Relaxed structures: I-42d AgAlSe2(101) on F-43m CdSe(110)

2 cells of AgAlSe2(101) on 3 of CdSe(110), with [010] along [001]; the film is strained by +4.5% and +2.3% in the plane and −3.2% along its normal. The learned potential PET-MAD placed the film on the substrate, for up to three pairs of terminations. DFT then relaxed up to 6 Å on each side of the interface, with the rest of the substrate held and the rest of the film rigid, and the same atoms of each slab alone.

The strained slab of I-42d AgAlSe2(101) alone (16 Ag, 16 Al and 32 Se atoms), relaxed in r2SCAN+rVV10:
64
Lattice="0 6.1109 0 -12.9632 0 0 0 0 33.6" pbc="T T F"
Se -5.342 2.195 7.297
Se -11.824 5.252 7.296
Se -9.204 1.981 8.123
Se -2.721 5.036 8.121
Al -7.037 1.1 8.422
Al -0.554 4.155 8.421
Al -11.083 0.685 8.911
Al -4.601 3.741 8.912
Se -0.084 2.112 9.494
Se -6.566 5.166 9.494
Ag -2.261 0.633 10.106
Ag -8.744 3.688 10.107
Se -4.062 2.452 10.882
Se -10.544 5.509 10.881
Ag -6.045 0.756 11.479
Ag -12.526 3.812 11.48
Se -8.129 2.228 12.286
Se -1.647 5.284 12.286
Al -9.978 0.732 12.781
Al -3.496 3.787 12.781
Se -11.976 1.969 13.393
Se -5.494 5.025 13.393
Al -1.012 0.731 14.004
Al -7.493 3.787 14.004
Se -2.866 2.221 14.497
Se -9.348 5.277 14.497
Ag -5.011 0.792 15.243
Ag -11.492 3.847 15.243
Se -7.006 2.446 15.93
Se -0.525 5.501 15.93
Ag -9 0.787 16.606
Ag -2.519 3.842 16.606
Se -11.136 2.228 17.356
Se -4.654 5.284 17.356
Al -0.021 0.732 17.852
Al -6.503 3.787 17.852
Se -2.019 1.969 18.464
Se -8.501 5.025 18.464
Al -4.018 0.731 19.075
Al -10.5 3.787 19.075
Se -5.873 2.221 19.568
Se -12.354 5.277 19.568
Ag -8.017 0.792 20.314
Ag -1.536 3.847 20.314
Se -10.013 2.446 21.001
Se -3.531 5.501 21.001
Ag -12.007 0.787 21.677
Ag -5.525 3.842 21.677
Se -1.125 2.236 22.409
Se -7.607 5.291 22.409
Al -2.939 0.717 22.912
Al -9.421 3.772 22.912
Se -4.943 1.951 23.506
Se -11.425 5.006 23.506
Al -6.894 0.644 24.223
Al -0.412 3.7 24.223
Se -8.873 2.088 24.571
Se -2.391 5.144 24.571
Ag -11.414 1.098 24.891
Ag -4.933 4.153 24.891
Ag -1.237 0.896 25.73
Ag -7.718 3.951 25.73
Se -12.758 2.805 26.304
Se -6.276 5.861 26.304

The interface (16 Ag, 16 Al, 33 Cd and 65 Se atoms), relaxed in r2SCAN+rVV10:
130
Lattice="0 6.1109 0 -12.9632 0 0 0 0 56" pbc="T T F"
Se -10.797 1.693 6.625
Se -6.476 1.693 6.625
Se -2.155 1.693 6.625
Cd -12.958 0.479 7.357
Cd -8.637 0.479 7.357
Cd -4.316 0.479 7.357
Cd -10.798 3.071 8.849
Cd -6.477 3.071 8.849
Cd -2.156 3.071 8.849
Se -12.96 4.598 9.019
Se -8.639 4.598 9.019
Se -4.318 4.598 9.019
Se -10.798 1.574 11.087
Se -6.477 1.574 11.087
Se -2.156 1.574 11.087
Cd -12.958 0.041 11.176
Cd -8.637 0.041 11.176
Cd -4.316 0.041 11.176
Cd -10.803 3.055 13.281
Cd -6.482 3.055 13.281
Cd -2.16 3.055 13.281
Se -8.642 4.583 13.281
Se -4.321 4.583 13.281
Se 0 4.583 13.281
Cd -8.642 0 15.442
Cd -4.321 0 15.442
Cd 0 0 15.442
Se -10.803 1.528 15.442
Se -6.482 1.528 15.442
Se -2.16 1.528 15.442
Cd -10.803 3.055 17.602
Cd -6.482 3.055 17.602
Cd -2.16 3.055 17.602
Se -8.642 4.583 17.602
Se -4.321 4.583 17.602
Se 0 4.583 17.602
Cd -8.642 0 19.763
Cd -4.321 0 19.763
Cd 0 0 19.763
Se -10.803 1.528 19.763
Se -6.482 1.528 19.763
Se -2.16 1.528 19.763
Cd -10.803 3.055 21.923
Cd -6.482 3.055 21.923
Cd -2.16 3.055 21.923
Se -8.642 4.583 21.923
Se -4.321 4.583 21.923
Se 0 4.583 21.923
Cd -12.879 0.05 24.025
Se -2.179 1.454 24.001
Se -10.764 1.578 24.13
Se -6.503 1.556 24.097
Cd -8.647 6.095 24.107
Cd -4.402 6.093 24.103
Cd -2.254 3.281 25.866
Se -12.909 4.541 26.122
Se -8.647 4.47 26.212
Cd -6.45 3.004 26.335
Se -4.38 4.722 26.371
Cd -10.765 2.93 26.451
Cd -0.169 0.33 27.849
Se -2.086 2.014 28.137
Cd -4.153 0.394 28.43
Se -6.553 1.36 28.389
Se -10.843 1.284 28.523
Cd -8.681 5.827 28.459
Ag -1.789 3.7 30.029
Se -9.449 4.015 30.39
Ag -7.832 2.094 30.541
Se -2.88 5.929 30.749
Ag -11.041 1.801 31.137
Ag -4.878 4.944 32.038
Se -7.084 0.155 32.131
Se -0.419 2.857 32.12
Al -2.29 1.324 32.52
Al -8.93 4.758 32.544
Se -4.308 2.639 33.046
Se -10.938 5.992 33.103
Al -6.353 1.639 33.839
Al -12.826 4.59 33.752
Se -8.192 3.175 34.248
Se -1.697 6.032 34.366
Ag -3.86 4.539 34.886
Ag -10.246 1.623 34.986
Se -5.701 0.262 35.685
Se -12.183 3.317 35.685
Ag -1.214 1.658 36.361
Ag -7.695 4.713 36.361
Se -9.831 0.044 37.111
Se -3.349 3.1 37.111
Al -5.198 1.603 37.607
Al -11.679 4.658 37.607
Se -7.196 2.841 38.218
Se -0.714 5.896 38.218
Al -9.195 1.603 38.83
Al -2.713 4.658 38.83
Se -4.568 0.037 39.323
Se -11.049 3.093 39.323
Ag -0.231 1.663 40.069
Ag -6.712 4.719 40.069
Se -8.708 0.262 40.755
Se -2.226 3.317 40.755
Ag -4.22 1.658 41.432
Ag -10.702 4.713 41.432
Se -12.837 0.044 42.182
Se -6.355 3.1 42.182
Al -8.204 1.603 42.678
Al -1.723 4.658 42.678
Se -10.202 2.841 43.289
Se -3.721 5.896 43.289
Al -12.201 1.603 43.901
Al -5.72 4.658 43.901
Se -7.574 0.037 44.394
Se -1.093 3.093 44.394
Ag -3.174 1.621 45.215
Ag -9.655 4.676 45.215
Se -11.633 0.268 45.799
Se -5.152 3.323 45.799
Ag -6.956 1.51 46.559
Ag -0.474 4.566 46.559
Se -9.135 2.974 47.198
Se -2.654 6.029 47.198
Al -11.108 1.557 47.77
Al -4.626 4.613 47.77
Al -2.196 1.973 48.251
Al -8.678 5.029 48.251
Se -0.026 2.856 48.547
Se -6.508 5.911 48.547
Se -10.372 0.006 49.382
Se -3.89 3.062 49.382

The strained slab of I-42d AgAlSe2(101) alone (16 Ag, 16 Al and 32 Se atoms), relaxed in r2SCAN+rVV10:
64
Lattice="0 6.1109 0 -12.9632 0 0 0 0 33.6" pbc="T T F"
Se -2.999 0.583 7.305
Se -9.481 3.639 7.305
Ag -8.072 1.698 7.85
Ag -1.591 4.754 7.851
Ag -10.848 1.934 8.704
Ag -4.366 4.989 8.704
Se -0.418 2.928 9.043
Se -6.9 5.984 9.044
Al -2.382 1.473 9.383
Al -8.863 4.529 9.383
Se -4.349 2.777 10.061
Se -10.831 5.832 10.061
Al -6.347 1.557 10.7
Al -12.829 4.612 10.7
Se -1.678 0.021 11.21
Se -8.16 3.077 11.209
Ag -10.27 1.589 11.868
Ag -3.788 4.644 11.868
Se -5.7 0.254 12.607
Se -12.182 3.309 12.607
Ag -1.212 1.65 13.283
Ag -7.694 4.706 13.283
Se -9.829 0.036 14.034
Se -3.348 3.092 14.034
Al -5.197 1.595 14.529
Al -11.678 4.651 14.529
Se -7.194 2.833 15.141
Se -0.713 5.888 15.141
Al -9.194 1.595 15.752
Al -2.712 4.65 15.752
Se -4.567 0.03 16.245
Se -11.048 3.085 16.245
Ag -0.229 1.655 16.991
Ag -6.711 4.711 16.991
Se -8.707 0.254 17.678
Se -2.225 3.309 17.678
Ag -4.219 1.65 18.354
Ag -10.701 4.706 18.354
Se -12.836 0.036 19.105
Se -6.354 3.092 19.105
Al -8.203 1.595 19.6
Al -1.722 4.651 19.6
Se -10.201 2.833 20.212
Se -3.719 5.888 20.212
Al -12.2 1.595 20.823
Al -5.719 4.65 20.823
Se -7.573 0.03 21.316
Se -1.092 3.085 21.316
Ag -3.172 1.613 22.137
Ag -9.654 4.668 22.137
Se -11.632 0.26 22.722
Se -5.151 3.315 22.722
Ag -6.955 1.502 23.481
Ag -0.473 4.558 23.481
Se -9.134 2.966 24.12
Se -2.653 6.021 24.12
Al -11.107 1.549 24.693
Al -4.625 4.605 24.693
Al -2.195 1.965 25.173
Al -8.677 5.021 25.173
Se -0.025 2.848 25.47
Se -6.507 5.904 25.47
Se -3.889 3.054 26.305
Se -10.371 6.109 26.305
